Relaxed structures: amorphous As33Sb12Te55

A learned potential made each cell by melting and quenching, and DFT then relaxed it at 0 K.

A cell of the glass, with its volume free (As32Sb12Te54), relaxed in r2SCAN+rVV10:
98
Lattice="14.8156 0 0 0 14.8156 0 0 0 14.8156" pbc="T T T"
As 9.624 2.773 0.181
Te 12.517 4.83 0.227
As 12.879 0.656 0.331
As 10.395 0.423 0.505
Te 6.707 13.576 0.461
Te 7.143 1.969 0.732
Te 3.692 10.49 0.843
As 4.98 5.068 0.972
Te 1.238 14.247 1.484
As 4.615 7.331 1.826
Te 11.238 11.315 1.773
As 1.275 10.563 2.082
Te 0.447 3.854 2.179
Sb 7.218 8.158 2.282
Te 0.48 8.072 2.576
As 13.661 14.65 2.614
Te 9.305 4.994 2.694
Te 6.038 10.725 2.736
Te 6.384 3.716 2.787
Te 12.034 5.752 2.989
Te 10.501 0.761 3.102
Te 10.244 9.141 3.291
Sb 9.433 12.994 3.417
Te 2.782 13.503 3.674
As 13.971 1.987 3.842
As 3.056 2.132 3.914
As 2.125 4.409 4.105
Te 4.522 6.634 4.334
As 1.892 11.131 4.392
Te 14.199 11.873 4.794
As 1.095 1.344 5.277
Te 0.44 7.97 5.327
Te 7.164 14.442 5.26
Sb 8.607 5.251 5.388
Te 6.941 7.641 5.53
Sb 8.941 10.333 5.528
As 13.197 9.607 5.681
Te 11.047 6.488 5.886
Te 10.815 12.538 5.881
Te 4.646 2.475 5.959
Te 12.504 0.696 6.143
As 0.798 3.682 6.142
Sb 5.858 11.953 6.279
Te 10.568 2.51 6.727
Te 3.643 13.542 7.195
As 3.496 5.748 7.299
As 2.777 3.403 7.609
Te 10.012 8.866 7.707
Te 4.114 9.519 7.685
Sb 8.626 14.749 7.668
As 13.721 9.505 8.145
Te 0.734 11.38 8.327
Te 1.569 6.932 8.627
Te 6.846 1.868 8.845
Te 8.719 4.749 8.775
Te 14.496 1.618 8.936
Te 12.858 5.513 8.932
Te 7.154 12.363 8.862
As 12.977 11.707 8.953
Sb 6.228 8.313 9.064
As 9.605 11.245 9.075
As 11.085 3.618 9.229
Te 5.319 5.565 9.177
Te 4.735 0.072 9.376
As 1.462 4.787 10.146
Te 12.48 0.152 10.294
Te 2.983 10.243 10.4
Sb 1.858 1.717 10.8
Te 1.646 13.713 10.921
Te 8.64 6.443 10.963
Sb 11.383 8.899 11.217
As 9.029 10.174 11.199
As 13.092 11.009 11.354
Sb 14.109 5.306 11.57
Te 5.201 8.984 11.657
Te 8.589 14.133 11.664
Sb 3.353 5.747 11.79
Te 0.099 8.036 11.796
As 5.104 12.803 11.953
As 10.571 5.044 12.143
As 11.663 12.838 12.204
Te 12.026 2.056 12.319
Te 4.578 3.233 12.347
As 9.491 2.825 12.498
As 9.36 11.956 12.923
As 6.337 14.735 12.917
As 2.971 13.347 13.14
Te 2 10.913 13.212
Te 0.612 1.896 13.316
Te 6.481 5.485 13.68
Te 6.192 11.199 13.759
As 11.161 8.597 13.902
Te 1.796 5.727 14.222
As 10.407 6.212 14.303
Te 7.767 8.059 14.26
Te 13.759 8.645 14.263
Te 13.212 12.964 14.337
Sb 2.759 3.149 14.775

A cell of the glass, with its volume free (As34Sb12Te56), relaxed in r2SCAN+rVV10:
102
Lattice="14.9729 0 0 0 14.9729 0 0 0 14.9729" pbc="T T T"
Sb 12.895 0.39 0.072
Te 12.944 12.557 0.089
Te 10.871 3.857 0.214
Te 13.42 6.431 0.237
Sb 9.588 12.643 0.228
As 3.919 8.898 0.597
Te 4.202 1.015 1.167
As 2.127 6.042 1.176
Te 9.435 0.34 1.322
Sb 8.571 5.334 1.304
Te 7.712 9.23 1.261
Sb 11.661 8.203 1.588
As 1.682 0.339 1.779
Te 0.272 9.566 1.904
Te 1.674 12.692 1.964
As 0.056 6.943 2.237
Te 1.295 3.827 2.363
As 10.342 11.224 2.434
As 5.255 4.49 2.69
As 3.351 7.669 2.68
Te 13.313 1.147 2.802
Te 11.62 3.373 2.966
As 5.684 6.874 3.035
As 12.074 12.831 3.199
Te 5.288 13.33 3.212
Te 7.638 3.615 3.43
Te 10.056 6.612 3.368
As 8.31 11.479 3.775
Te 4.944 10.676 4.082
As 7.079 14.862 4.447
Te 10.727 14.691 4.514
Te 3.904 1.657 4.579
As 2.193 13.073 4.552
As 3.872 4.255 4.706
Te 13.436 11.299 4.877
As 2.431 10.668 5.003
As 14.819 13.541 5.121
Te 13.525 7.435 5.35
As 8.707 13.295 5.425
As 8.29 9.625 5.461
Te 1.25 1.628 5.639
Te 0.739 5.739 5.647
Te 5.409 7.273 5.684
As 11.783 5.549 6.114
Te 10.814 9.314 6.087
Te 13.258 2.032 6.281
As 5.517 4.764 6.469
Te 6.12 0.987 6.735
Te 9.5 3.395 6.71
Sb 2.327 7.306 7.413
Te 7.596 11.352 7.363
Te 4.219 13.387 7.366
Te 2.851 10.924 7.61
As 10.787 7.154 7.701
Te 14.811 13.402 7.757
Te 8.582 5.712 7.984
Sb 2.017 0.165 8.227
Te 13.09 4.273 8.178
Te 12.06 0.616 8.388
Te 3.598 4.934 8.36
Te 8.222 0.074 8.528
As 6.134 9.496 8.537
Te 14.126 9.538 8.62
As 10.832 2.915 8.941
As 0.355 7.172 9.305
Te 10.357 10.709 9.698
As 7.734 8.026 9.768
Te 0.19 2.098 10.298
Sb 6.116 14.45 10.265
Sb 12.168 8.531 10.374
As 3.955 8.677 10.369
Te 4.888 2.201 10.457
As 6.386 11.061 10.517
As 5.751 6.899 10.826
Te 2.569 13.657 10.844
Te 1.269 4.636 10.893
Te 13.724 13.307 11.156
As 8.437 9.881 11.347
Sb 0.435 11.027 11.318
Te 12.97 5.344 11.372
Te 1.759 7.725 11.486
Te 10.448 14.665 11.608
Te 13.093 2.58 12.122
Sb 6.334 4.071 12.149
As 5.01 9.908 12.3
Sb 2.7 1.027 12.357
Te 10.347 5.574 12.37
Sb 11.565 12.063 12.417
Te 7.833 14.422 12.593
Te 13.45 9.515 12.76
As 6.572 7.997 12.884
Te 3.971 5.072 13.436
Te 1.983 11.442 13.733
Te 4.501 14.388 13.9
As 9.158 1.8 14.082
As 0.629 0.665 14.544
Te 9.705 7.998 14.48
As 1.567 9.012 14.636
Te 6.836 2.864 14.651
As 5.319 6.956 14.742
Te 0.064 3.272 14.862
Te 6.912 11.49 14.898

A cell of the glass, with its volume free (As32Sb12Te54), relaxed in r2SCAN+rVV10:
98
Lattice="14.6982 0 0 0 14.6982 0 0 0 14.6982" pbc="T T T"
Te 2.818 1.655 0.201
As 13.983 9.774 0.251
Sb 1.663 12.58 0.27
Sb 4.911 4.961 0.779
As 6.307 11.212 0.984
Te 12.138 11.318 1.29
Te 3.96 13.883 1.363
As 6.719 8.778 1.48
Te 6.972 0.566 1.682
Te 3.405 7.204 1.652
Te 0.241 4.98 1.839
As 9.176 9.132 1.758
Te 0.015 14.403 1.794
Sb 9.446 2.056 1.869
As 13.082 3.155 1.897
Te 11.034 4.786 1.884
As 8.492 11.566 2.092
Te 1.385 10.732 2.537
Te 3.519 3.043 2.608
Te 7.049 5.223 2.85
Te 11.172 14.656 2.972
As 13.943 12.25 3.135
As 11.989 7.233 3.317
Sb 6.132 2.169 3.931
As 14.289 6.484 3.858
As 3.316 6.196 4.059
Te 12.871 2.296 4.398
Sb 3.175 12.255 4.372
Te 7.375 11.807 4.453
Te 12.84 9.568 4.614
Te 4.901 9.957 4.731
Te 1.436 0.338 4.868
As 5.701 6.263 4.866
Te 8.694 8.377 4.906
Te 8.903 2.476 5.083
Te 10.22 10.727 5.113
As 9.517 14.617 5.094
Sb 10.579 6.29 5.41
Te 2.529 8.295 5.36
Te 13.981 4.615 5.659
Te 5.076 0.11 5.852
As 12.828 12.716 6.128
As 2.423 4.221 6.193
Te 5.182 4.12 6.373
Te 1.763 11.414 6.739
As 0.329 13.605 7
Sb 2.413 1.735 7.233
Te 11.249 14.568 7.167
Sb 13.829 8.998 7.315
As 7.144 0.212 7.49
Te 11.457 7.486 7.818
Te 14.366 1.917 8.132
As 12.481 11.228 8.128
Te 7.624 12.408 8.135
Te 10.814 3.16 8.225
Te 8.653 4.993 8.289
As 5.125 11.525 8.25
Te 5.132 7.065 8.398
Te 7.545 8.414 8.458
Te 2.046 5.264 8.621
Sb 13.873 4.593 8.96
Te 3.777 13.701 9.033
As 3.464 8.815 9.502
Te 14.237 12.418 9.647
As 6.086 0.177 9.786
Te 5.069 2.631 9.988
Te 13.909 7.877 10.27
Te 9.731 10.51 10.409
As 5.2 10.32 10.453
As 9.057 0.638 10.558
Te 7.399 4.018 10.609
As 10.893 13.633 10.703
As 12.544 0.904 10.827
As 10.636 2.527 10.778
As 8.115 8.574 11.012
Sb 1.672 2.727 11.3
As 0.836 9.69 11.298
Te 9.987 6.578 11.528
Te 3.27 7.018 11.478
As 3.439 11.704 11.534
Te 13.784 3.858 11.753
Sb 11.742 8.88 12.139
Te 1.703 0.138 12.407
Te 13.852 11.225 12.635
Te 4.951 13.479 12.752
As 8.758 0.474 13.07
As 1.742 8.307 13.176
As 10.685 13.551 13.22
Te 7.181 11.773 13.259
Te 12.661 0.602 13.492
Te 2.389 4.325 13.569
Te 3.534 10.148 13.822
As 10.153 2.33 13.917
Te 6.408 7.471 13.905
Te 7.805 3.766 14.01
Te 9.782 10.11 14.04
Sb 8.999 6.321 14.27
Te 12.985 7.455 14.374

A cell of the glass, with its volume free (As34Sb12Te56), relaxed in r2SCAN+rVV10:
102
Lattice="14.9007 0 0 0 14.9007 0 0 0 14.9007" pbc="T T T"
As 11.177 11.92 0.247
Te 9.294 4.608 0.328
As 5.318 8.797 0.549
Te 0.136 12.476 0.7
As 9.114 13.161 0.924
Te 2.804 1.106 1.004
As 12.718 13.739 0.962
Te 9.21 9.046 1.216
Te 1.782 4.265 1.529
As 4.757 6.541 1.481
As 4.844 14.066 1.533
Te 13.261 2.408 1.588
As 10.209 0.341 1.709
Te 13.15 8.914 1.77
Te 3.153 9.64 1.815
Te 7.806 1.412 2.024
Sb 10.939 6.21 2.054
As 6.707 5.143 2.182
As 11.119 10.528 2.293
As 1.176 6.664 2.368
Te 6.46 11.906 2.816
As 2.856 13.613 2.939
As 14.817 0.723 2.996
As 3.4 7.433 3.336
Te 5.389 3.332 3.441
Te 0.072 10.225 3.617
Te 11.99 3.924 3.685
Te 8.452 6.433 3.88
As 1.385 2.325 4.241
Te 4.117 11.501 4.271
Te 14.74 6.08 4.539
Te 9.658 2.477 4.797
Te 12.995 14.86 4.812
Te 3.41 0.49 4.854
As 6.746 14.249 4.864
Te 9.176 13.134 5.197
Te 10.356 9.121 5.491
Sb 0.898 8.403 5.72
Te 4.262 5.096 5.838
Sb 12.593 11.107 5.847
Te 0.757 12.306 5.762
As 8.763 4.701 5.906
Sb 7.914 10.469 5.959
As 14.793 2.662 6.152
Te 7.45 1.317 6.649
As 14.833 0.227 6.707
As 11.057 5.399 6.691
Te 6.883 7.546 6.848
Te 5.551 12.97 6.864
Te 13.368 8.685 7.146
Te 4.447 8.919 7.209
Te 3.894 2.776 7.331
As 9.275 14.463 7.536
As 3.12 6.729 7.772
Te 11.267 3.038 7.89
As 1.408 3.647 7.871
Te 2.16 11.25 7.872
Te 11.864 12.371 8.397
Te 8.409 10.819 8.714
Te 10.258 6.844 8.789
As 7.481 13.253 8.778
Te 13.414 14.82 8.891
Te 13.984 5.683 8.982
Sb 14.42 10.658 9.446
Te 7.356 3.942 9.451
Sb 7.289 6.784 9.594
Te 0.808 1.866 9.707
Te 2.843 14.42 9.859
As 12.45 3.84 10.09
Te 4.35 6.56 10.159
Te 1.594 8.633 10.282
Te 4.454 11.929 10.486
Te 10.044 1.378 10.87
Sb 4.162 3.643 10.961
As 10.774 5.427 10.998
Te 12.506 9.079 11.096
As 8.998 3.677 11.511
Sb 14.482 6.98 11.621
Te 0.1 12.318 11.727
As 6.299 9.162 11.93
Te 1.515 4.327 12.039
Te 3.896 0.823 12.067
Te 9.314 10.971 12.14
As 2.515 9.924 12.48
As 5.712 12.858 12.587
Te 7.598 7.174 13.203
As 4.342 8.267 13.154
Sb 10.126 8.537 13.42
Sb 13.662 10.63 13.507
As 7.049 10.92 13.48
As 8.829 14.184 13.533
As 12.46 14.51 13.513
Te 14.308 1.489 13.595
Te 5.201 4.133 13.605
Te 11.633 3.955 13.804
Sb 1.636 14.463 13.837
As 10.488 1.029 14.123
Te 0.805 8.678 14.101
Te 6.939 0.945 14.248
Sb 2.879 5.62 14.208
Te 12.904 6.323 14.637
Te 3.958 12.316 14.582

A cell of the glass, with its volume free (As32Sb12Te54), relaxed in r2SCAN+rVV10:
98
Lattice="14.7815 0 0 0 14.7815 0 0 0 14.7815" pbc="T T T"
Sb 13.637 6.133 0.031
As 8.102 7.76 0.094
Sb 4.504 13.52 0.097
Sb 8.461 13.988 0.103
Te 0.597 10.281 0.421
Te 14.044 2.604 0.47
Te 12.943 8.932 0.459
Sb 13.359 13.596 0.557
Te 10.993 12.015 1.027
Te 2.151 5.048 1.095
Te 4.644 8.846 1.115
As 7.115 9.89 1.068
Te 9.976 1.395 1.154
Te 2.101 14.595 1.196
Te 7.599 4.532 1.326
As 9.773 7.673 1.904
As 4.278 5.309 2.661
Te 1.015 7.647 2.697
Te 5.702 12.546 2.735
Te 11.524 4.463 2.863
Te 3.591 10.777 2.872
Sb 10.974 14.151 2.936
Sb 7.051 2.26 2.985
As 9.127 5.594 3.14
Te 8.132 9.23 3.385
Te 4.428 3.007 3.92
Te 8.379 13.951 4.05
Sb 13.419 1.92 4.23
Te 12.101 8.44 4.372
Te 3.109 6.817 4.511
Te 0.919 3.529 4.58
Te 3.036 14.636 4.947
As 14.645 8.254 4.986
Te 0.402 10.802 5.061
Te 14.484 14.237 5.225
Te 8.341 3.343 5.318
Te 12.032 5.519 5.455
Te 9.971 1.123 5.691
As 5.777 9.046 5.901
Te 5.879 6.402 6.013
Te 12.059 13.026 6.05
As 5.308 0.375 6.324
Te 8.628 11.497 6.37
Te 12.258 2.845 6.707
Te 9.18 7.552 6.68
As 5.209 12.689 6.74
As 2.734 12.788 6.816
As 1.178 2.463 6.953
Sb 11.55 9.205 7.145
Te 3.445 9.452 7.14
As 7.57 9.415 7.655
Te 14.68 10.388 7.757
As 3.355 3.197 7.901
Te 7.805 0.866 8.325
Te 0.526 6.545 8.314
Te 12.475 6.832 8.39
As 4.306 0.987 8.485
As 14.746 3.963 8.544
As 2.16 14.536 8.484
As 6.701 3.916 8.617
Te 11.983 14.14 8.604
As 6.133 6.352 8.656
Sb 8.618 12.788 8.94
As 9.117 4.401 9.023
As 3.669 6.4 9.145
Te 5.776 12.268 9.28
As 4.097 8.786 9.619
As 10.165 2.336 9.915
Te 9.989 10.278 10.028
Sb 14.024 12.741 10.037
Te 1.928 3.166 10.137
Te 2.581 12.97 10.605
As 6.859 1.045 10.841
As 5.81 3.357 10.829
Te 1.767 9.232 10.793
As 8.659 5.929 10.878
Te 12.1 3.771 11.031
Te 13.808 0.603 11.233
As 7.966 9.376 11.446
As 3.582 5.603 11.507
As 10.979 6.08 11.738
As 8.927 1.778 11.995
Te 3.891 0.06 12.136
Te 14.555 6.137 12.118
Te 12.908 11.088 12.065
Te 9.65 14.01 12.269
As 7.273 4.569 12.432
As 2.076 7.318 12.621
Te 5.697 6.72 12.72
Te 6.51 11.399 12.702
Te 4.158 10.034 13.209
Te 9.748 9.053 13.293
As 0 12.228 13.516
Sb 12.244 0.937 13.661
Sb 1.515 1.462 13.762
Te 3.624 3.358 14.23
Te 10.914 5.458 14.291
Te 6.225 1.059 14.628

A cell of the glass, with its volume free (As34Sb12Te56), relaxed in r2SCAN+rVV10:
102
Lattice="14.9271 0 0 0 14.9271 0 0 0 14.9271" pbc="T T T"
Te 6.351 7.781 0.118
Sb 13.083 1.224 0.193
Te 12.47 11.929 0.262
Te 9.931 6.902 0.511
Te 10.527 2.716 0.836
As 7.001 10.179 1.083
Sb 11.979 5.23 1.598
Sb 4.151 3.458 1.95
Te 12.849 14.074 2.129
Te 14.868 2.517 2.183
Te 2.787 5.915 2.262
Te 1.369 11.454 2.307
Te 13.98 7.822 2.36
Sb 11.595 9.377 2.407
Te 8.707 14.382 2.365
Sb 0.898 14.596 2.55
Te 4.021 0.182 2.551
Sb 4.196 11.973 2.777
As 6.579 2.544 3.122
As 9.637 12.022 3.056
Te 8.218 4.574 3.157
Te 4.544 9.117 3.522
As 7.272 12.437 3.547
As 7.99 8.226 3.581
Te 11.372 1.735 4.439
Te 12.836 11.064 4.402
As 6.739 6.242 4.53
Te 10.392 7.812 4.509
Te 2.568 3.129 4.646
Sb 14.058 2.409 4.992
As 3.952 0.894 5.11
As 2.565 9.72 5.246
As 10.688 12.335 5.252
Te 2.756 12.339 5.443
Te 0.01 14.718 5.383
As 5.869 2.468 5.465
Te 7.185 9.95 5.45
Te 0.821 6.023 5.721
As 7.803 0.944 5.875
Te 6.488 13.577 5.863
As 10.127 3.283 6.152
Te 14.244 8.335 6.301
As 9.602 10.473 6.536
Te 11.797 5.263 6.692
Te 7.872 5.93 6.838
Te 13.689 12.312 7.65
Te 5.931 7.705 7.803
Te 3.037 9.226 7.785
Te 1.892 2.872 7.868
As 11.097 14.731 7.88
As 0.539 5.206 8.21
Te 8.355 12.158 8.15
As 2.293 11.856 8.293
As 2.182 14.673 8.316
Te 7.857 1.577 8.419
As 10.406 2.129 8.378
As 13.3 3.882 8.391
As 13.494 14.809 8.511
Te 4.781 14.753 8.575
As 4.738 12.061 8.74
Te 13.715 8.041 9.028
Te 4.341 5.954 9.289
As 10.126 5.099 9.474
Te 10.105 7.758 9.527
Sb 13.142 11.486 10.301
As 10.58 14.301 10.337
Te 0.637 2.709 10.467
As 12.387 4.86 10.519
Te 9.988 11.697 10.461
Te 1.03 8.431 10.665
Te 1.698 14.628 10.82
Te 1.197 11.385 10.86
As 13.001 14.112 10.912
Te 4.902 2.759 10.967
As 4.72 12.17 11.231
Te 6.786 13.82 11.475
Te 12.317 2.434 11.632
Te 1.331 5.151 11.581
Te 6.002 9.914 11.596
Te 8.498 5.141 11.683
As 5.253 6.496 11.669
As 8.91 7.725 11.896
As 3.858 8.513 12.139
As 3.945 4.588 12.755
Sb 4.481 0.748 12.884
Sb 9.782 2.246 12.99
As 11.008 7.028 13.051
Te 12.424 9.251 13.177
Te 10.588 14.485 13.546
As 14.52 12.366 13.61
Sb 7.897 13.448 14.247
Te 13.643 5.012 14.287
Sb 14.687 7.716 14.443
Te 9.008 10.859 14.364
Te 0.937 14.67 14.38
Te 2.51 2.361 14.493
Te 6.609 1.617 14.612
As 3.893 8.553 14.62
Te 1.32 10.655 14.568
Te 6.071 4.363 14.717
As 2.604 6.445 14.686
Te 5.183 11.733 14.914
